Relaxed structures from a DFT study of these cases:
- an O vacancy with 2 Al in place of 2 Hf beside it near the interface of monoclinic HfO2(001) on amorphous SiO2
- an O vacancy near the interface of monoclinic HfO2(001) on amorphous SiO2

They can include metastable forms and reference structures, such as a clean host or a free molecule. Learned potentials proposed many of the starting structures, and made any amorphous part.

A periodic cell (Al2Hf48O177Si39, charge -2), relaxed in r2SCAN:
266
Lattice="11.4649 0 0 0.1224 11.5557 0 0 0 26.6217" pbc="T T T"
O 10.52 1.804 0.11
O 0.546 4.053 0.057
O 2.896 8.614 0.099
O 7.957 8.807 0.112
O 3.475 11.296 0.074
O 1.17 6.705 0.19
O 6.202 4.143 0.297
O 2.797 2.272 0.505
O 9.665 5.28 0.513
O 0.605 9.289 0.518
O 7.472 0.228 0.618
Hf 5.694 11.384 0.725
O 5.462 6.998 0.765
Hf 3.555 6.757 0.996
Hf 10.016 8.99 0.996
Hf 0.804 2.204 1.237
Hf 7.8 4.462 1.256
Hf 9.143 0.755 1.415
Hf 4.774 3.175 1.399
Hf 0.156 5.555 1.594
Hf 2.436 10.077 1.556
O 3.65 4.862 1.741
Hf 6.848 7.95 1.691
O 1.218 0.288 1.761
O 8.351 2.658 1.807
O 5.905 9.704 1.895
O 10.654 7.324 1.994
O 5.51 1.416 2.352
O 10.16 10.658 2.396
O 0.949 3.745 2.544
O 7.776 6.138 2.459
O 3.327 8.337 2.563
O 10.846 1.715 2.746
O 8.644 8.639 2.727
O 3.909 10.949 2.747
O 6.331 3.987 2.82
O 1.732 6.249 2.783
O 3.599 2.837 3.236
O 10.356 5.083 3.223
O 8.167 0.527 3.279
O 1.283 9.717 3.262
O 5.922 7.557 3.498
Hf 7.184 2.272 3.707
Hf 2.656 4.595 3.712
Hf 9.524 6.946 3.734
Hf 0.372 11.537 3.671
Hf 4.875 9.331 3.756
Hf 4.011 1.029 4.04
Hf 1.802 7.904 4.135
Hf 8.706 10.275 4.118
Hf 10.905 3.326 4.177
Hf 6.354 5.663 4.197
O 1.974 0.775 4.378
O 8.9 2.993 4.511
O 4.356 5.379 4.456
O 6.696 9.99 4.464
O 11.258 7.524 4.553
O 5.907 1.297 5.024
O 10.589 10.532 5.039
O 1.357 3.611 5.092
O 8.262 5.908 5.108
O 3.682 8.229 5.143
O 4.416 10.71 5.327
O 11.195 1.444 5.351
O 6.65 3.76 5.377
O 2.097 6.057 5.389
O 8.994 8.372 5.38
O 3.637 1.991 5.907
O 1.387 8.938 5.883
O 8.322 11.285 5.919
O 10.54 4.357 5.952
O 5.99 6.574 6.053
Hf 1.632 1.693 6.311
Hf 6.322 10.922 6.317
Hf 8.526 4.02 6.362
Hf 3.948 6.339 6.395
Hf 10.886 8.592 6.373
Hf 9.95 0.38 6.743
Hf 5.359 2.722 6.73
Hf 3.129 9.624 6.735
Hf 0.824 5.026 6.816
Hf 7.728 7.342 6.824
O 2.129 11.392 6.983
O 4.4 4.501 7.088
O 6.773 9.119 7.133
O 9.041 2.213 7.161
O 11.346 6.819 7.226
O 6.266 1.007 7.646
O 10.915 10.245 7.633
O 1.7 3.296 7.684
O 8.614 5.625 7.741
O 4.035 7.949 7.747
O 4.814 10.485 7.91
O 0.136 1.229 7.996
O 7.075 3.581 7.973
O 2.483 5.892 8.013
O 9.384 8.168 8.062
O 1.987 9.243 8.417
O 8.826 0.03 8.517
O 4.356 2.414 8.536
O 11.217 4.659 8.62
O 6.717 7.02 8.677
Hf 7.965 1.837 8.937
Hf 1.119 11.046 8.908
Hf 3.36 4.194 8.976
Hf 5.636 8.782 9.011
Hf 10.29 6.482 9.083
Hf 4.75 0.549 9.266
Hf 0.255 2.83 9.432
Hf 7.178 5.181 9.402
Hf 9.336 9.814 9.45
O 2.764 0.251 9.501
Hf 2.535 7.597 9.532
O 5.176 4.808 9.797
O 7.345 9.511 9.808
O 9.707 2.322 9.932
O 0.556 7.097 9.933
O 2.064 3.247 10.247
O 11.227 10.153 10.204
O 6.596 0.822 10.256
O 9.048 5.304 10.319
O 4.497 7.577 10.295
O 7.38 3.259 10.514
O 2.88 5.596 10.609
O 5.008 10.171 10.568
O 0.691 0.952 10.655
O 9.697 7.912 10.749
O 2.138 9.017 10.971
O 4.267 1.538 11.067
O 8.944 10.946 11.196
Al 2.547 0.804 11.272
O 11.285 3.855 11.263
O 6.84 6.123 11.443
Hf 4.815 5.933 11.498
Hf 9.237 3.604 11.592
Hf 0.161 8.338 11.688
Hf 6.952 10.456 11.666
Hf 6.069 2.209 11.761
Hf 10.68 0.058 11.868
Al 3.571 9.955 11.902
Hf 1.577 4.603 11.974
O 4.968 3.9 12.384
Hf 8.428 7.081 12.413
O 1.525 7.012 12.504
O 7.522 8.798 12.49
O 11.003 9.875 12.71
O 9.563 1.718 12.775
O 7.152 0.704 12.878
O 2.514 3.071 12.864
O 7.544 3.13 13.037
O 9.417 4.961 13.045
O 3.75 8.536 12.975
O 5.276 10.715 13.019
O 3.669 5.934 13.198
O 10.48 7.14 13.224
O 0.408 0.725 13.393
Si 2.834 7.31 13.437
Si 3.974 3.189 13.484
O 4.804 1.746 13.616
Si 8.174 1.756 13.622
O 0.559 4.904 13.632
Si 10.637 5.626 13.905
Si 4.909 0.185 14.219
O 7.966 6.798 14.362
O 1.481 9.974 14.366
Si 0.607 11.351 14.658
O 3.949 3.754 14.968
O 2.333 7.531 14.994
O 3.692 11.417 15.019
O 10.592 10.948 15.241
O 8.111 1.701 15.252
O 6.012 0.256 15.405
O 10.404 5.348 15.501
Si 1.635 8.87 15.544
O 8.97 8.886 15.574
Si 8.135 7.504 15.776
O 1.271 0.423 15.969
O 0.122 8.631 16.073
Si 10.292 9.617 16.102
Si 6.806 1.402 16.206
Si 2.789 11.232 16.332
O 5.925 2.761 16.439
Si 4.567 3.666 16.436
O 6.694 7.811 16.429
O 2.53 9.656 16.672
O 4.776 5.206 16.868
Si 10.175 5.731 17.042
O 8.863 6.667 16.995
O 3.438 3.023 17.404
O 3.36 0.38 17.613
O 11.473 6.522 17.596
O 10.041 10.04 17.631
O 7.171 0.802 17.671
O 4.516 7.764 17.709
Si 6.047 8.324 17.795
O 6.354 9.899 17.871
Si 4.125 6.205 17.961
O 2.535 6.049 18.091
O 9.99 4.534 18.172
Si 3.034 1.788 18.344
O 1.468 1.828 18.72
Si 6.995 11.127 18.702
Si 1.102 6.347 18.753
Si 9.984 10.563 19.13
O 6.611 7.703 19.205
O 10.752 0.346 19.293
O 4.831 5.743 19.347
O 8.404 10.802 19.463
O 1.177 7.694 19.626
O 3.951 1.868 19.666
Si 10.663 4.32 19.657
O 0.619 5.109 19.685
Si 0.333 1.456 19.811
O 5.851 11.439 19.8
O 10.918 2.78 20.043
Si 6.075 6.457 20.081
O 10.66 9.447 20.104
O 7.298 5.436 20.304
O 1.79 10.079 20.448
Si 0.663 8.902 20.535
Si 4.758 0.859 20.63
O 9.741 4.885 20.868
O 1.095 0.952 21.172
O 3.616 0.044 21.483
O 5.796 1.731 21.497
Si 8.282 5.016 21.516
O 5.476 6.853 21.546
Si 2.152 11.222 21.553
O 5.207 4.21 22.004
O 7.732 3.588 22.12
O 0.574 8.429 22.085
Si 6.229 3.004 22.368
Si 5.033 5.71 22.605
O 8.267 6.19 22.658
O 1.714 10.597 23.007
O 3.542 5.84 23.144
Si 0.762 9.313 23.425
O 6.074 2.463 23.894
O 6.011 5.811 23.889
Si 7.402 6.596 23.99
O 10.785 9.787 23.953
O 10.138 0.673 24.334
O 7.116 8.156 24.257
O 11.24 2.956 24.421
O 1.73 4.625 24.367
O 8.289 10.388 24.504
O 3.554 1.417 24.585
Si 3.226 5.155 24.592
O 1.367 8.399 24.606
O 10.741 5.482 24.749
Si 9.817 10.738 24.814
Si 4.831 2.413 24.911
O 4.169 3.877 24.935
Si 0.346 4.327 25.073
Si 11.11 1.579 25.212
O 8.183 6.011 25.282
Si 7.28 9.395 25.314
O 1.149 1.028 25.642
O 3.448 6.196 25.742
O 5.951 10.18 25.731
Si 9.717 6.203 25.771
Si 2.779 1.067 25.974
O 10.162 7.715 25.99
Si 1.396 8.193 26.206
O 5.245 1.814 26.372
O 9.992 10.736 26.425

A periodic cell (Al2Hf48O177Si39, charge -1, net moment 1 μB), relaxed in r2SCAN:
266
Lattice="11.4649 0 0 0.1224 11.5557 0 0 0 26.6217" pbc="T T T"
O 10.515 1.828 0.123
O 0.534 4.08 0.072
O 2.898 8.646 0.105
O 7.951 8.823 0.111
O 3.47 11.326 0.088
O 1.187 6.729 0.218
O 6.2 4.167 0.311
O 2.797 2.302 0.516
O 9.646 5.313 0.513
O 0.605 9.311 0.535
O 7.474 0.251 0.635
Hf 5.698 11.406 0.71
O 5.472 7.015 0.771
Hf 3.562 6.784 0.983
Hf 10.012 9.016 0.996
Hf 0.802 2.236 1.243
Hf 7.796 4.49 1.268
Hf 9.145 0.782 1.425
Hf 4.766 3.2 1.4
Hf 0.149 5.584 1.6
Hf 2.434 10.106 1.562
Hf 6.847 7.982 1.694
O 1.216 0.319 1.779
O 8.346 2.686 1.824
O 3.643 4.896 1.751
O 5.89 9.729 1.896
O 10.65 7.353 2.008
O 5.505 1.448 2.367
O 10.16 10.688 2.414
O 7.774 6.168 2.479
O 0.941 3.778 2.555
O 3.32 8.364 2.569
O 8.64 8.672 2.733
O 10.845 1.748 2.761
O 6.325 4.02 2.835
O 1.714 6.279 2.809
O 3.897 10.978 2.769
O 3.584 2.865 3.238
O 10.348 5.116 3.238
O 8.171 0.561 3.299
O 1.282 9.749 3.28
O 5.92 7.589 3.509
Hf 0.249 0.013 3.679
Hf 7.183 2.303 3.711
Hf 2.652 4.628 3.71
Hf 9.523 6.98 3.737
Hf 4.871 9.362 3.758
Hf 4.011 1.063 4.04
Hf 1.798 7.939 4.137
Hf 8.704 10.306 4.121
Hf 10.898 3.359 4.181
Hf 6.353 5.695 4.199
O 1.973 0.803 4.405
O 8.895 3.036 4.525
O 4.354 5.409 4.469
O 6.691 10.036 4.465
O 11.255 7.566 4.57
O 5.904 1.328 5.039
O 1.35 3.651 5.102
O 8.263 5.939 5.132
O 3.674 8.266 5.143
O 10.589 10.563 5.061
O 4.413 10.744 5.344
O 11.192 1.479 5.367
O 6.645 3.794 5.393
O 2.093 6.094 5.404
O 8.987 8.405 5.387
O 3.634 2.05 5.91
O 1.389 8.98 5.914
O 8.323 11.307 5.941
O 10.539 4.39 5.976
O 5.993 6.602 6.065
Hf 1.633 1.748 6.309
Hf 6.322 10.956 6.318
Hf 8.521 4.061 6.374
Hf 3.953 6.382 6.383
Hf 10.881 8.641 6.374
Hf 9.949 0.414 6.749
Hf 5.362 2.752 6.729
Hf 3.128 9.68 6.733
Hf 0.816 5.084 6.807
Hf 7.739 7.362 6.821
O 2.156 11.464 7.035
O 4.405 4.541 7.115
O 6.753 9.132 7.116
O 9.026 2.247 7.161
O 11.343 6.87 7.239
O 6.268 1.047 7.655
O 1.686 3.363 7.701
O 4.026 8.005 7.721
O 10.92 10.286 7.669
O 8.629 5.654 7.783
O 4.817 10.528 7.933
O 0.132 1.286 8.005
O 7.062 3.628 7.995
O 2.496 5.947 8.018
O 9.38 8.213 8.06
O 8.847 0.083 8.539
O 4.349 2.438 8.544
O 2.031 9.336 8.477
O 11.221 4.731 8.651
O 6.73 7.044 8.688
Hf 7.947 1.873 8.926
Hf 1.148 11.132 8.942
Hf 3.379 4.237 8.954
Hf 5.658 8.793 8.975
Hf 10.28 6.545 9.096
Hf 4.745 0.576 9.283
Hf 0.203 2.893 9.398
Hf 7.156 5.215 9.446
Hf 9.385 9.855 9.438
Hf 2.538 7.633 9.48
O 2.751 0.36 9.615
O 5.151 4.858 9.839
O 7.375 9.558 9.767
O 9.696 2.413 9.902
O 0.567 7.192 9.912
O 2.123 3.122 10.244
O 4.489 7.556 10.212
O 11.287 10.199 10.236
O 6.598 0.833 10.257
O 9.023 5.394 10.416
O 7.388 3.288 10.532
O 2.821 5.578 10.6
O 5.038 10.126 10.573
O 0.638 1.072 10.674
O 9.719 7.965 10.737
Al 2.474 1.475 11.103
O 4.306 1.574 11.078
O 2.244 9.014 11.066
O 8.976 10.957 11.197
O 11.319 3.893 11.262
O 6.768 6.125 11.489
Hf 9.252 3.618 11.611
Hf 4.742 5.989 11.55
Hf 7.009 10.444 11.634
Hf 0.174 8.358 11.7
Hf 6.108 2.222 11.773
Hf 10.71 0.065 11.891
Al 3.786 9.661 11.883
Hf 1.611 4.588 12.027
O 4.949 3.851 12.432
Hf 8.434 7.049 12.383
O 7.547 8.781 12.448
O 1.488 7.018 12.534
O 2.512 2.822 12.701
O 11.007 9.873 12.732
O 9.575 1.695 12.785
O 4.011 8.014 12.771
O 7.149 0.665 12.876
O 7.564 3.1 13.049
O 5.21 10.564 13.014
O 9.446 4.897 13.109
O 3.404 5.608 13.184
O 10.482 7.098 13.18
O 0.471 0.688 13.395
Si 2.822 7.11 13.439
Si 3.938 3.047 13.451
O 4.816 1.639 13.589
Si 8.182 1.716 13.631
O 0.589 4.88 13.66
Si 10.659 5.615 13.927
Si 4.91 0.085 14.203
O 7.98 6.785 14.326
O 1.556 9.919 14.328
Si 0.657 11.29 14.645
O 3.744 3.526 14.951
O 2.467 7.517 14.974
O 3.708 11.358 15.035
O 10.646 10.873 15.22
O 8.091 1.656 15.254
O 6.046 0.145 15.352
O 10.472 5.396 15.529
Si 1.694 8.825 15.521
O 9.015 8.826 15.591
Si 8.134 7.468 15.759
O 1.295 0.361 15.968
O 0.174 8.539 15.989
Si 10.354 9.544 16.089
Si 6.765 1.33 16.179
O 5.832 2.668 16.351
Si 4.463 3.563 16.387
O 6.685 7.816 16.366
Si 2.812 11.186 16.356
O 4.659 5.134 16.719
O 2.548 9.606 16.675
O 8.805 6.591 16.981
Si 10.162 5.726 17.074
O 3.398 2.977 17.448
O 3.382 0.334 17.629
O 4.494 7.685 17.619
O 10.176 9.974 17.622
O 7.11 0.754 17.653
O 11.399 6.572 17.688
Si 6.01 8.277 17.74
Si 4.088 6.13 17.869
O 6.269 9.86 17.855
O 2.494 6.024 18.047
O 10.004 4.494 18.161
Si 3.024 1.727 18.381
O 1.456 1.731 18.738
Si 6.963 11.064 18.682
Si 1.09 6.33 18.778
O 6.58 7.637 19.135
Si 9.999 10.493 19.117
O 4.851 5.636 19.214
O 10.717 0.298 19.339
O 8.399 10.698 19.368
O 3.956 1.817 19.687
Si 10.667 4.282 19.655
O 0.627 5.065 19.681
O 1.222 7.651 19.681
Si 0.316 1.403 19.838
O 5.871 11.394 19.825
O 10.917 2.743 20.043
Si 6.047 6.381 20
O 10.659 9.381 20.105
O 7.285 5.391 20.269
O 1.78 10.056 20.468
Si 0.667 8.866 20.56
Si 4.771 0.814 20.653
O 9.734 4.861 20.849
O 1.088 0.923 21.201
O 5.407 6.792 21.443
O 3.622 0.006 21.503
O 5.806 1.697 21.513
Si 8.272 5.004 21.491
Si 2.154 11.197 21.574
O 5.189 4.175 21.998
O 7.724 3.586 22.119
O 0.561 8.415 22.114
Si 6.229 2.986 22.367
Si 5.013 5.69 22.561
O 8.258 6.204 22.609
O 1.722 10.58 23.031
O 3.533 5.827 23.131
Si 0.756 9.308 23.444
O 6.006 5.844 23.83
O 6.077 2.464 23.901
Si 7.403 6.616 23.947
O 10.786 9.8 23.976
O 7.121 8.176 24.239
O 10.141 0.692 24.345
O 11.228 2.985 24.435
O 1.741 4.625 24.395
O 8.291 10.41 24.512
O 3.551 1.443 24.596
Si 3.237 5.169 24.593
O 1.357 8.393 24.625
O 10.757 5.517 24.759
Si 9.818 10.758 24.823
Si 4.835 2.432 24.916
O 4.189 3.901 24.955
Si 0.347 4.35 25.084
Si 11.104 1.605 25.222
O 8.188 6.031 25.238
Si 7.281 9.407 25.304
O 1.145 1.065 25.662
O 3.458 6.226 25.732
O 5.954 10.197 25.731
Si 9.709 6.227 25.763
Si 2.777 1.098 25.984
O 10.161 7.735 26.006
Si 1.397 8.214 26.222
O 5.247 1.833 26.382
O 9.988 10.761 26.439

A periodic cell (Al2Hf48O177Si39, charge +2), relaxed in r2SCAN:
266
Lattice="11.4649 0 0 0.1224 11.5557 0 0 0 26.6217" pbc="T T T"
O 10.508 1.829 0.119
O 0.54 4.077 0.066
O 2.909 8.641 0.124
O 7.949 8.818 0.11
O 3.463 11.318 0.113
O 1.208 6.733 0.23
O 6.171 4.154 0.313
O 2.807 2.292 0.53
O 9.645 5.305 0.522
O 0.613 9.308 0.543
O 7.474 0.236 0.651
Hf 5.703 11.386 0.659
O 5.486 6.987 0.793
Hf 3.57 6.771 0.946
Hf 10.013 9.011 0.972
Hf 0.802 2.233 1.221
Hf 7.778 4.493 1.246
Hf 9.149 0.781 1.409
Hf 4.74 3.185 1.378
Hf 0.147 5.585 1.578
Hf 2.429 10.096 1.571
Hf 6.843 7.998 1.682
O 1.213 0.31 1.803
O 8.322 2.685 1.825
O 3.617 4.892 1.764
O 5.851 9.724 1.901
O 10.65 7.355 2.021
O 5.494 1.454 2.385
O 10.158 10.691 2.431
O 0.93 3.779 2.548
O 7.771 6.17 2.479
O 3.31 8.349 2.611
O 8.633 8.68 2.735
O 10.839 1.751 2.758
O 6.313 4.033 2.833
O 3.868 10.964 2.817
O 1.678 6.279 2.853
O 3.557 2.849 3.246
O 10.341 5.118 3.242
O 8.173 0.563 3.313
O 1.274 9.736 3.32
O 5.928 7.594 3.534
Hf 0.235 -0.001 3.66
Hf 7.159 2.294 3.675
Hf 2.642 4.62 3.689
Hf 9.517 6.975 3.707
Hf 4.856 9.347 3.764
Hf 3.998 1.055 4.028
Hf 10.882 3.358 4.143
Hf 8.697 10.305 4.103
Hf 6.338 5.692 4.166
Hf 1.797 7.93 4.152
O 1.96 0.777 4.444
O 8.876 3.042 4.518
O 4.337 5.422 4.481
O 6.679 10.059 4.465
O 11.249 7.577 4.593
O 5.887 1.304 5.06
O 1.325 3.634 5.102
O 8.239 5.931 5.129
O 10.581 10.544 5.088
O 3.676 8.242 5.214
O 11.175 1.473 5.368
O 6.612 3.772 5.388
O 2.081 6.079 5.44
O 8.961 8.39 5.388
O 4.385 10.706 5.396
O 3.617 2.044 5.918
O 10.516 4.399 5.968
O 1.403 8.956 6.017
O 8.317 11.289 5.971
O 5.986 6.567 6.098
Hf 1.625 1.737 6.281
Hf 8.496 4.071 6.321
Hf 6.313 10.957 6.297
Hf 3.958 6.379 6.368
Hf 10.869 8.642 6.351
Hf 9.943 0.427 6.717
Hf 5.351 2.722 6.702
Hf 0.782 5.073 6.759
Hf 7.73 7.354 6.78
Hf 3.144 9.656 6.795
O 4.372 4.516 7.113
O 6.696 9.099 7.09
O 2.179 11.449 7.122
O 9.014 2.266 7.156
O 11.328 6.863 7.253
O 6.259 1.043 7.687
O 1.658 3.38 7.69
O 10.933 10.292 7.705
O 8.596 5.661 7.78
O 4.035 7.953 7.846
O 0.128 1.297 8.002
O 7.027 3.638 7.985
O 9.38 8.227 8.042
O 4.806 10.522 7.969
O 2.471 5.96 8.065
O 4.293 2.392 8.549
O 8.902 0.147 8.551
O 11.182 4.738 8.658
O 2.105 9.327 8.726
O 6.726 7.06 8.758
Hf 7.93 1.894 8.878
Hf 3.353 4.203 8.884
Hf 1.147 11.152 8.947
Hf 5.709 8.818 8.954
Hf 10.266 6.543 9.052
Hf 4.728 0.547 9.307
Hf 9.443 9.89 9.336
Hf 0.136 2.899 9.35
Hf 7.126 5.2 9.402
Hf 2.528 7.511 9.494
O 7.441 9.733 9.597
O 2.754 0.264 9.783
O 5.087 4.856 9.848
O 9.655 2.446 9.912
O 0.505 7.212 9.975
O 2.086 3.146 10.206
O 6.58 0.841 10.287
O 11.332 10.188 10.294
O 8.972 5.439 10.404
O 7.343 3.287 10.524
O 4.518 7.676 10.527
O 0.646 1.105 10.644
O 2.772 5.571 10.639
O 5.176 10.136 10.573
O 9.559 8.058 10.75
Al 2.46 1.572 11.023
O 4.287 1.585 11.107
O 9.038 10.987 11.166
O 11.285 3.828 11.289
O 2.125 8.649 11.468
Hf 7.13 10.627 11.472
Hf 9.21 3.668 11.601
Hf 4.713 5.802 11.628
O 6.717 5.939 11.555
Hf 11.377 8.475 11.727
Hf 6.106 2.251 11.797
Hf 10.727 0.178 11.907
Hf 1.61 4.452 11.973
O 6.919 8.624 12.018
Al 5.05 8.933 11.985
Hf 8.286 7.057 12.267
O 4.85 3.769 12.54
O 1.746 7.635 12.479
O 2.453 2.672 12.67
O 9.608 1.762 12.83
O 10.87 9.992 12.787
O 7.194 0.741 12.852
O 7.573 3.159 13.047
O 9.397 5.064 13.024
O 5.424 10.446 13.028
O 10.417 7.268 13.138
O 4.347 7.719 13.075
O 3.175 5.565 13.162
O 0.631 0.67 13.297
O 0.606 5.304 13.397
Si 3.858 2.842 13.504
O 4.719 1.444 13.612
Si 2.942 7.106 13.59
Si 8.202 1.787 13.67
Si 10.609 5.782 13.85
O 7.96 7.061 14.203
O 1.553 9.909 14.309
Si 5.134 11.465 14.251
Si 0.784 11.348 14.619
O 3.617 3.394 14.959
O 2.372 7.495 15.03
O 3.9 10.922 15.088
O 6.168 0.129 15.334
O 8.103 1.728 15.278
O 10.778 11.057 15.267
O 10.52 5.426 15.42
Si 1.583 8.839 15.535
O 8.938 9.116 15.466
Si 8.166 7.692 15.677
O 1.567 0.465 15.802
O 11.495 8.578 15.865
Si 10.32 9.707 16.048
Si 6.776 1.349 16.207
O 5.786 2.65 16.28
O 6.719 7.881 16.326
Si 4.404 3.526 16.378
Si 2.913 11.104 16.358
O 4.592 5.114 16.6
O 2.371 9.605 16.735
O 8.973 6.822 16.8
Si 10.247 5.843 16.98
O 3.388 2.953 17.476
O 0.082 6.61 17.547
O 4.529 7.672 17.54
O 3.505 0.306 17.576
O 10.155 10.04 17.593
O 7.081 0.785 17.683
Si 6.027 8.297 17.718
Si 4.132 6.115 17.812
O 6.248 9.885 17.83
O 9.996 4.649 18.083
O 2.556 6.024 18.064
Si 3.048 1.661 18.375
O 1.476 1.563 18.672
Si 1.142 6.373 18.743
Si 6.937 11.068 18.7
O 4.967 5.587 19.091
O 6.606 7.643 19.093
Si 9.976 10.5 19.12
O 10.674 0.306 19.368
O 8.374 10.682 19.358
Si 10.67 4.333 19.571
O 0.616 5.13 19.628
O 1.242 7.699 19.637
O 3.954 1.781 19.688
Si 0.314 1.398 19.795
O 5.844 11.36 19.845
O 10.963 2.781 19.851
Si 6.088 6.368 19.952
O 10.646 9.361 20.062
O 7.332 5.404 20.253
Si 0.663 8.887 20.542
O 1.745 10.105 20.462
Si 4.76 0.793 20.68
O 9.752 4.823 20.811
O 1.069 0.977 21.187
O 5.382 6.76 21.367
O 3.594 0.019 21.532
O 5.812 1.673 21.517
Si 8.302 4.984 21.476
Si 2.119 11.237 21.578
O 5.198 4.155 21.97
O 7.735 3.572 22.099
O 0.56 8.429 22.097
Si 6.241 2.973 22.352
Si 5.018 5.675 22.512
O 8.302 6.173 22.609
O 1.672 10.615 23.032
O 3.545 5.807 23.108
Si 0.746 9.313 23.434
O 6.015 5.846 23.779
O 6.083 2.462 23.895
Si 7.421 6.592 23.923
O 10.771 9.766 23.995
O 7.155 8.156 24.225
O 10.155 0.679 24.341
O 11.238 2.979 24.429
O 1.748 4.634 24.393
O 8.285 10.42 24.523
O 3.553 1.424 24.6
Si 3.252 5.157 24.567
O 1.369 8.409 24.623
O 10.758 5.511 24.763
Si 9.818 10.753 24.819
Si 4.84 2.418 24.901
O 4.184 3.883 24.966
Si 0.354 4.347 25.07
Si 11.105 1.603 25.213
O 8.177 6.009 25.244
Si 7.29 9.386 25.282
O 1.144 1.077 25.699
O 3.481 6.216 25.714
O 5.954 10.164 25.722
Si 9.7 6.208 25.758
Si 2.782 1.089 25.987
O 10.159 7.715 26.023
Si 1.408 8.218 26.215
O 5.248 1.812 26.377
O 9.985 10.763 26.445
